Relaxed structures: amorphous Si52La25Ba23 oxide

A learned potential made each cell by melting and quenching, and DFT then relaxed it at 0 K.

A cell of the glass, with its volume free (Ba9La10O64Si20), relaxed in r2SCAN+rVV10:
103
Lattice="11.8128 0 0 0 11.8128 0 0 0 11.8128" pbc="T T T"
O 9.213 2.453 0.199
O 3.99 10.754 0.261
Si 1.931 3.608 0.37
O 8.014 4.718 0.364
O 10.647 4.735 0.405
O 3.566 3.321 0.532
O 4.601 8.252 0.62
Si 3.408 9.33 0.761
O 7.803 8.283 0.931
O 6.768 0.28 1.417
La 7.031 2.828 1.391
O 1.042 2.986 1.551
Ba 9.508 10.596 1.573
O 11.114 0.688 1.927
Si 10.575 5.231 2.03
O 9.74 6.628 1.954
La 5.016 6.391 2.108
Si 8.384 7.563 2.269
O 2.939 9.458 2.325
O 0.293 5.714 2.387
Si 6.187 0.161 2.932
O 5.852 4.147 2.985
O 10.005 4.113 3.029
O 7.265 6.631 2.973
O 2.943 5.942 3.099
O 5.091 10.787 3.096
O 5.465 1.637 3.177
O 8.934 8.681 3.325
Si 4.014 9.638 3.535
La 11.658 2.117 3.555
Si 1.433 5.679 3.586
O 4.849 8.244 3.743
Si 5.261 3.047 4.026
O 7.35 11.739 3.992
O 3.727 3.202 4.417
O 1.311 4.221 4.372
O 1.115 6.809 4.693
Ba 7.975 5.07 4.828
O 3.283 9.853 4.934
O 10.14 1.04 4.997
Ba 7.1 9.345 5.072
O 11.685 10.633 5.148
Ba 10.913 8.255 5.178
O 1.61 1.852 5.253
O 6.216 3.068 5.324
Si 2.344 3.278 5.293
La 3.267 7.423 5.492
Si 10.531 11.509 5.829
O 5.202 5.843 5.931
Ba 7.821 1.236 6.129
O 7.545 7.098 6.317
O 9.222 10.651 6.313
Ba 2.006 11.347 6.617
O 2.749 3.946 6.726
Si 6.127 6.72 6.966
O 5.263 8.156 7.109
O 2.16 8.5 7.191
O 11.212 0.256 7.261
La 5.224 3.798 7.517
O 10.773 7.68 7.587
O 5.266 10.644 7.631
O 9.894 2.577 7.726
O 9.554 5.312 7.676
O 5.864 1.414 7.824
O 7.584 3.544 7.861
Si 11.073 1.529 8.284
Si 9.077 3.891 8.29
O 6.077 5.899 8.347
O 0.616 2.33 8.4
Si 5.215 9.177 8.408
Si 5.016 0.228 8.49
Si 10.443 6.449 8.539
O 3.453 0.597 8.651
Si 2.277 8.455 8.791
La 1.73 4.23 8.975
Ba 9.821 9.767 9.102
O 11.656 5.536 9.157
O 3.797 9.018 9.179
O 6.452 8.957 9.398
O 1.233 9.627 9.381
O 1.978 7.056 9.509
O 10.453 0.866 9.629
O 4.072 3.854 9.724
O 9.276 3.986 9.924
O 9.785 7.059 9.915
Ba 7.818 1.292 9.96
O 5.553 11.776 10.011
Ba 7.214 6.616 10.529
O 1.628 2.609 10.892
La 3.463 0.895 10.99
Si 0.994 9.996 10.983
O 8.364 10.874 11.015
Si 4.695 3.893 11.227
La 0.291 6.857 11.15
O 1.346 11.542 11.235
O 5.784 2.651 11.304
O 11.332 9.487 11.376
Si 9.303 4.015 11.56
O 1.695 5.086 11.594
La 6.374 10.068 11.603
La 11.519 1.437 11.708
O 5.286 5.253 11.808
O 2.014 8.952 11.781

A cell of the glass, with its volume free (Ba9La10O64Si20), relaxed in r2SCAN+rVV10:
103
Lattice="11.7624 0 0 0 11.7624 0 0 0 11.7624" pbc="T T T"
O 10.178 6.356 0.017
O 5.279 5.208 0.178
O 7.039 7.644 0.297
La 11.354 2.585 0.382
Ba 5.223 2.136 0.454
Ba 9.526 9.002 0.85
Si 8.278 0.823 1.447
O 1.987 3.216 1.477
O 7.434 4.4 1.472
Si 5.968 5.033 1.62
O 9.584 1.698 1.718
O 8.411 11 1.665
Si 6.517 7.843 1.827
O 0.397 8.804 1.87
O 2.681 6.212 2.048
O 5.216 8.801 2.048
La 0.464 6.357 2.346
O 6.999 1.21 2.404
O 5.025 4.02 2.506
O 10.925 4.262 2.53
O 6.01 6.41 2.506
O 2.158 0.808 2.6
O 7.688 8.441 2.777
Si 2.089 2.423 2.866
La 6.517 10.64 3.043
O 2.478 10.047 3.053
Si 1.064 9.247 3.267
O 4.508 11.668 3.509
Si 2.916 11.536 3.645
La 3.819 7.279 3.739
Ba 8.19 3.118 3.757
O 0.814 2.694 3.851
O 3.361 2.664 3.88
Si 11.426 3.884 4.03
Si 4.506 3.833 4.068
O 1.42 7.91 4.138
O 0.073 10.255 4.082
O 0.394 5.244 4.61
O 3.837 5.116 4.733
O 10.433 8.04 4.727
O 5.718 3.247 4.959
O 10.388 3.325 5.101
Si 10.815 9.559 5.138
O 2.497 0.022 5.201
O 9.551 10.56 5.269
O 6.987 10.596 5.358
O 5.544 7.079 5.532
Ba 7.906 7.908 5.457
O 8.15 1.137 5.928
O 3.704 8.801 5.927
Ba 5.215 0.848 5.958
Si 8.293 11.317 6.009
La 11.759 6.727 6.369
Ba 1.59 2.445 6.467
O 11.606 9.394 6.558
O 8.027 5.543 6.705
Si 4.842 7.946 6.697
La 2.173 10.173 6.97
Ba 5.583 4.703 7.139
Ba 9.731 2.789 7.564
O 0.264 4.424 7.628
O 8.516 10.788 7.584
O 4.09 6.803 7.702
O 9.646 7.398 7.676
O 5.881 8.653 7.684
O 4.031 2.58 7.758
O 4.1 11.138 7.861
O 11.569 0.957 8.048
O 1.704 7.853 7.979
Si 8.628 6.14 8.093
Si 2.805 6.931 8.727
La 10.625 9.488 8.732
O 9.311 4.956 8.948
O 2.136 1.377 9.011
O 2.254 5.406 8.996
Si 0.658 4.879 9.125
O 7.419 6.628 9.142
O 1.037 10.675 9.144
Si 7.979 11.204 9.094
O 8.247 1.055 9.184
Si 3.589 2.112 9.245
Si 0.728 0.545 9.319
O 6.406 10.903 9.25
Si 4.776 11.172 9.313
O 11.609 6.288 9.393
O 4.598 0.935 9.884
La 5.795 8.165 9.965
O 8.838 10.26 10.064
O 3.449 7.37 10.155
O 6.913 3.155 10.264
O 3.6 3.195 10.421
O 0.612 3.964 10.434
O 4.288 10.061 10.359
Si 8.079 2.077 10.476
O 11.291 8.502 10.679
O 0.215 0.795 10.826
O 9.445 2.872 10.778
Si 11.428 6.887 10.901
La 8.181 5.153 11.025
Ba 2.008 9.347 11.453
La 2.885 5.087 11.648
O 7.659 1.053 11.682
O 1.033 6.631 11.727

A cell of the glass, with its volume free (Ba9La10O64Si20), relaxed in r2SCAN+rVV10:
103
Lattice="11.8286 0 0 0 11.8286 0 0 0 11.8286" pbc="T T T"
Ba 8.386 6.562 0.013
O 10.919 5.364 0.232
O 7.784 8.928 0.316
O 11.344 9.953 0.265
Si 7.523 1.283 0.361
O 7.966 11.53 0.373
O 11.521 1.416 0.503
La 1.784 2.153 0.642
O 3.287 11.576 0.616
Ba 2.069 6.138 0.932
O 3.888 9.139 1.521
O 6.063 5.454 1.555
O 7.324 1.98 1.783
O 3.881 3.979 1.78
Si 11.088 4.69 1.767
O 1.071 8.635 1.809
Si 11.499 9.494 1.845
Si 4.036 10.726 1.803
O 0.71 4.025 1.927
O 9.827 3.786 2.074
O 5.596 11.026 2.092
O 10.285 8.469 2.403
Si 4.81 5.128 2.565
O 8.486 6.574 2.646
La 6.48 8.693 2.6
O 11.142 6.015 2.743
O 1.814 1.551 2.938
O 3.725 6.288 2.89
O 11.382 10.731 2.862
Ba 10.856 1.427 2.978
Si 9.94 7.063 3.126
La 7.831 3.975 3.248
O 3.17 11.037 3.208
La 6.728 0.465 3.808
Si 2.811 0.679 3.834
O 5.475 4.499 3.927
O 7.65 10.121 3.962
O 4.179 1.507 4.134
Ba 2.803 8.464 4.097
Ba 2.357 4.024 4.157
O 8.528 1.982 4.293
O 5.559 8.103 4.571
O 9.999 7.236 4.763
Ba 10.137 10.01 5.025
O 2.078 0.416 5.32
O 11.807 2.185 5.355
O 8.577 4.986 5.352
O 5.596 11.383 5.631
O 0.647 9.35 5.667
O 3.108 5.979 5.859
Si 9.177 6.372 5.943
Ba 5.791 5.895 6.023
Si 1.225 1.598 6.159
La 6.66 9.443 6.215
O 2.385 2.711 6.444
La 4.469 1.225 6.483
O 8.033 7.317 6.527
Ba 9.507 2.676 6.576
O 6.73 2.276 6.676
O 10.34 5.923 7.061
O 8.542 10.648 7.148
Si 2.561 6.564 7.222
O 2.365 8.167 7.193
Si 0.969 9.033 7.177
O 0.708 0.972 7.598
O 1.132 5.837 7.656
O 11.638 8.094 7.905
Si 11.498 6.491 8.048
O 5.651 9.196 8.241
O 1.157 10.27 8.193
O 3.118 0.398 8.283
Si 6.716 2.069 8.271
O 3.655 6.264 8.418
Si 8.464 11.453 8.528
Si 1.586 11.791 8.569
O 7.013 0.473 8.655
O 9.689 0.645 8.725
O 5.222 2.407 8.785
O 7.94 2.961 8.896
Ba 2.682 3.587 8.908
O 11.187 6.047 9.581
Si 5.106 9.215 9.72
O 8.513 10.453 9.901
O 10.106 3.77 10.049
Si 3.729 6.735 10.028
O 3.685 9.94 9.954
O 1.246 0.086 10.154
La 4.446 0.418 10.31
O 5.06 7.661 10.276
Si 8.598 3.255 10.364
O 2.393 7.482 10.537
Si 11.31 4.738 10.576
O 0.896 4.035 10.677
O 6.044 10.206 10.705
O 3.89 5.332 10.786
La 10.682 0.109 10.856
O 3.496 2.387 10.994
O 7.637 4.296 11.092
O 6.209 1.524 11.318
O 8.776 1.914 11.289
Si 7.587 10.225 11.255
La 1.964 9.628 11.51
La 5.316 3.737 11.71

A cell of the glass, with its volume free (Ba9La8O61Si20), relaxed in r2SCAN+rVV10:
98
Lattice="11.7193 0 0 0 11.7193 0 0 0 11.7193" pbc="T T T"
O 5.536 0.511 0.147
Si 0.83 5.445 0.133
O 1.698 6.811 0.133
Si 3.003 3.148 0.304
O 3.549 8.815 0.256
O 4.401 6.446 0.509
Ba 2.246 11.013 0.62
Si 3.092 7.365 0.811
Ba 10.667 2.313 1.032
O 4.318 3.592 1.087
O 2.222 2.115 1.384
O 7.166 4.563 1.401
O 8.05 7.462 1.409
O 0.001 5.052 1.475
La 6.134 2.145 1.68
O 11.702 0.155 1.809
La 9.465 5.775 2.324
O 2.78 7.282 2.414
O 8.42 2.341 2.472
O 6.042 8.663 2.496
Ba 5.129 5.413 2.842
Si 7.581 8.257 2.762
O 3.319 11.053 2.937
Si 2.37 2.39 3.029
O 5.836 0.369 3.181
O 10.987 7.046 3.342
O 8.648 9.343 3.285
Si 0.106 0.315 3.386
O 2.152 3.918 3.361
O 3.844 1.899 3.576
Si 4.318 0.289 3.737
O 1.327 1.378 3.776
La 1.309 6.019 3.754
Si 8.052 3.043 3.889
O 10.539 1.195 3.975
O 6.464 3.315 4.007
O 7.587 7.06 4.005
Ba 3.947 8.793 4.129
O 9.023 4.312 4.224
O 0.264 10.719 4.276
La 10.667 8.784 4.745
O 3.672 6.106 4.787
Ba 7.296 10.882 4.844
O 8.36 1.98 5.174
O 4.354 11.607 5.331
Si 9.886 1.414 5.442
O 1.473 8.098 5.471
Si 7.414 7.541 5.621
O 6.05 8.4 5.766
O 8.66 8.489 6.047
O 9.662 11.631 6.075
O 10.896 6.171 6.158
O 1.77 5.28 6.289
Si 3.378 5.76 6.314
Ba 1.768 11.522 6.267
Ba 5.266 2.322 6.388
O 10.622 2.425 6.439
O 7.506 6.223 6.604
La 9.291 4.474 6.716
Si 1.938 8.098 7.038
O 4.382 4.753 7.053
Si 0.426 5.779 7.127
O 10.988 9.55 7.068
O 6.8 0.038 7.247
O 3.368 7.187 7.171
Si 10.316 10.942 7.442
O 2.375 9.519 7.602
Ba 4.946 9.683 7.845
O 0.86 7.166 7.911
O 11.381 0.226 8.035
O 11.644 4.543 7.999
O 2.675 1.713 8.098
O 7.199 3.64 8.145
Ba 9.597 7.905 8.421
O 8.997 10.662 8.44
La 6.01 5.904 8.462
La 0.222 2.321 8.643
Si 7.69 11.657 8.561
O 9.308 5.409 9.011
O 8.32 1.375 9.079
O 6.077 7.979 9.302
O 5.814 1.813 9.427
Si 7.255 2.596 9.362
Si 2.863 1.246 9.633
O 4.006 0.006 9.731
O 6.655 11.091 9.747
Si 10.157 4.806 10.241
Si 5.498 0.442 10.299
O 1.441 0.86 10.269
O 10.511 3.226 10.256
O 11.48 5.683 10.63
O 3.462 2.383 10.659
O 6.736 5.759 10.71
O 7.46 3.185 10.874
O 1.86 4.205 11.523
Si 7.542 4.696 11.581
O 9.178 5.007 11.598
La 5.968 7.989 11.645

A cell of the glass, with its volume free (Ba8La10O63Si20), relaxed in r2SCAN+rVV10:
101
Lattice="11.4923 0 0 0 11.4923 0 0 0 11.4923" pbc="T T T"
La 6.385 6.724 0.069
Si 10.288 9.817 0.14
La 2.506 9.795 0.432
O 9.453 11.194 0.434
O 9.419 6.274 0.599
O 4.472 11.26 0.591
O 4.903 4.841 0.744
O 4.58 8.312 0.721
Si 3.69 1.135 1.029
Si 9.111 1.199 0.958
O 10.921 4.115 1.089
Si 10.874 5.799 1.099
O 7.533 8.556 1.051
O 2.162 0.634 1.354
O 10.112 8.795 1.43
O 2.314 3.996 1.486
La 6.521 10.61 1.466
O 7.765 1.096 1.833
O 10.474 1.696 1.762
Si 3.678 4.776 1.79
O 3.109 6.376 1.921
Si 4.105 7.641 2.088
Ba 6.748 3.61 2.182
Si 8.68 8.395 2.153
O 4.456 1.708 2.365
Si 10.54 3.218 2.455
O 11.302 6.212 2.569
O 3.134 8.839 2.658
O 5.501 7.167 2.772
O 9.136 3.61 3.11
O 8.122 7.157 3.117
O 8.439 9.696 3.154
O 4.095 4.463 3.34
O 0.224 3.209 3.547
O 5.513 11.195 3.744
La 1.596 5.184 3.792
Ba 1.05 0.575 3.888
Si 4.976 1.217 3.871
Si 6.626 7.018 3.967
O 0.847 8.923 4.015
Si 2.474 8.862 4.187
O 6.104 2.279 4.305
O 10.216 11.245 4.433
O 6.705 5.535 4.568
Si 9.241 10.003 4.566
Ba 9.511 5.605 4.812
O 2.989 7.475 4.818
O 2.956 10.237 4.806
O 3.757 1.419 4.991
O 9.952 8.583 5.013
O 6.346 8.14 5.064
Ba 8.511 1.719 5.206
Si 0.049 8.288 5.341
O 0.28 6.681 5.36
O 8.061 10.325 5.635
La 4.82 3.999 5.678
O 2.077 4.56 5.936
La 5.006 10.009 5.904
O 1.497 1.314 6.402
Si 3.124 1.254 6.582
O 9.965 3.505 6.6
O 0.643 8.88 6.701
O 7.254 3.602 6.855
La 2.3 6.699 6.942
Si 8.03 10.789 7.236
O 4.399 5.485 7.261
O 6.511 11.334 7.288
O 3.624 11.386 7.257
O 3.659 2.546 7.408
Ba 6.465 6.907 7.419
O 9.272 0.248 7.514
Si 8.674 4.021 7.468
La 0.797 3.312 7.562
O 8.782 5.663 7.564
O 4.025 8.314 7.695
O 8.097 9.391 8.113
Ba 0.191 10.982 8.236
O 0.296 5.846 8.669
O 8.983 3.543 9.036
O 0.729 1.876 9.315
Si 3.806 8.055 9.293
Ba 5.088 0.299 9.393
Ba 4.6 4.056 9.558
O 2.373 7.139 9.588
La 9.571 6.101 9.735
Si 8.008 9.174 9.744
O 4.98 7.056 9.785
O 7.722 7.56 9.782
O 6.605 2.338 9.926
Si 1.323 5.903 9.94
O 2.015 4.454 9.968
O 3.485 9.49 9.954
Si 7.915 3.16 10.259
O 9.584 9.205 10.279
O 6.982 10.165 10.457
O 7.529 4.67 10.786
O 3.62 2.098 11.237
O 8.898 2.337 11.308
O 0.388 6.208 11.279
O 0.318 10.092 11.252
La 1.21 2.578 11.374

A cell of the glass, with its volume free (Ba9La10O64Si20), relaxed in r2SCAN+rVV10:
103
Lattice="11.6878 0 0 0 11.6878 0 0 0 11.6878" pbc="T T T"
O 0.562 10.475 0.16
Si 3.546 0.019 0.316
Si 6.684 0.688 0.282
Si 4.188 6.174 0.312
O 1.377 7.991 0.43
Si 1.757 9.501 0.67
O 6.955 2.177 0.763
O 7.681 8.042 0.846
Ba 9.962 9.565 0.834
O 10.391 3.948 0.911
La 0.458 5.954 0.851
La 5.676 9.323 0.856
O 2.352 0.843 1.138
Si 11.174 2.523 1.103
O 1.062 3.124 1.208
O 7.232 11.186 1.239
O 3.76 3.084 1.282
Si 8.189 6.544 1.283
Si 2.422 2.364 1.695
La 5.84 3.796 1.837
O 4.552 5.99 1.867
O 9.713 6.731 1.86
O 4.251 11.157 1.863
O 2.059 9.761 2.282
O 10.716 1.72 2.432
O 7.327 5.75 2.394
O 1.153 6.135 3.029
O 4.606 8.961 3.045
Si 3.507 10.18 2.989
O 2.267 2.201 3.344
O 10.17 10.014 3.271
Ba 8.439 0.37 3.536
Ba 9.593 4.209 3.471
O 7.284 2.833 3.64
Ba 0.552 11.642 3.861
La 5.273 6.76 3.994
O 4.745 2.656 4.093
Si 1.468 5.319 4.349
O 3.119 10.929 4.337
Si 3.186 2.957 4.445
O 2.957 4.568 4.352
La 9.612 8.11 4.389
O 0.325 4.263 4.748
Si 6.214 3.075 4.841
O 6.076 4.662 5.126
O 7.191 7.586 5.181
O 9.701 6.018 5.377
O 7.98 10.02 5.439
O 1.53 6.299 5.722
O 3.964 7.286 5.679
O 9.702 0.795 5.781
O 2.847 2.318 5.913
Ba 5.047 11.433 5.891
O 6.415 2.063 6.051
O 0.282 1.772 6.227
O 11.112 8.852 6.172
Si 7.18 8.83 6.264
Si 2.701 7.087 6.596
Si 10.402 1.817 6.825
La 11.237 5.196 6.781
O 5.747 9.208 6.835
Si 1.612 2.287 6.996
O 9.789 3.306 6.959
Ba 7.621 5.566 6.988
O 2.016 8.553 7.011
La 9.565 10.606 7.259
Si 0.442 8.746 7.435
O 8.236 8.391 7.473
O 1.335 3.685 7.722
O 3.055 6.373 8.009
O 1.936 1.131 8.133
O 7.491 11.339 8.14
O 10.436 1.119 8.312
O 0.128 7.356 8.294
O 0.176 10.044 8.347
O 4.375 0.052 8.363
Ba 6.352 1.978 8.536
O 9.73 5.938 8.791
Si 3.354 1.075 9.038
Ba 4.379 8.834 8.957
O 3.87 2.607 9.112
O 6.478 6.626 9.372
O 7.177 4.125 9.528
La 2.69 4.648 9.457
Si 11.064 6.556 9.534
Si 7.672 10.891 9.671
La 8.343 7.916 9.818
O 9.188 10.267 9.828
La 0.304 0.112 9.962
O 0.317 5.318 10
Ba 9.622 3.447 10.097
O 6.656 9.73 10.213
Si 6.666 5.374 10.382
O 2.776 0.55 10.471
O 7.526 0.585 10.545
O 10.55 7.469 10.75
O 5.282 5.076 11.219
O 11.059 1.673 11.402
O 4.562 7.616 11.396
O 5.103 0.402 11.493
O 7.914 5.725 11.479
O 2.741 5.599 11.567
O 3.16 10.081 11.62
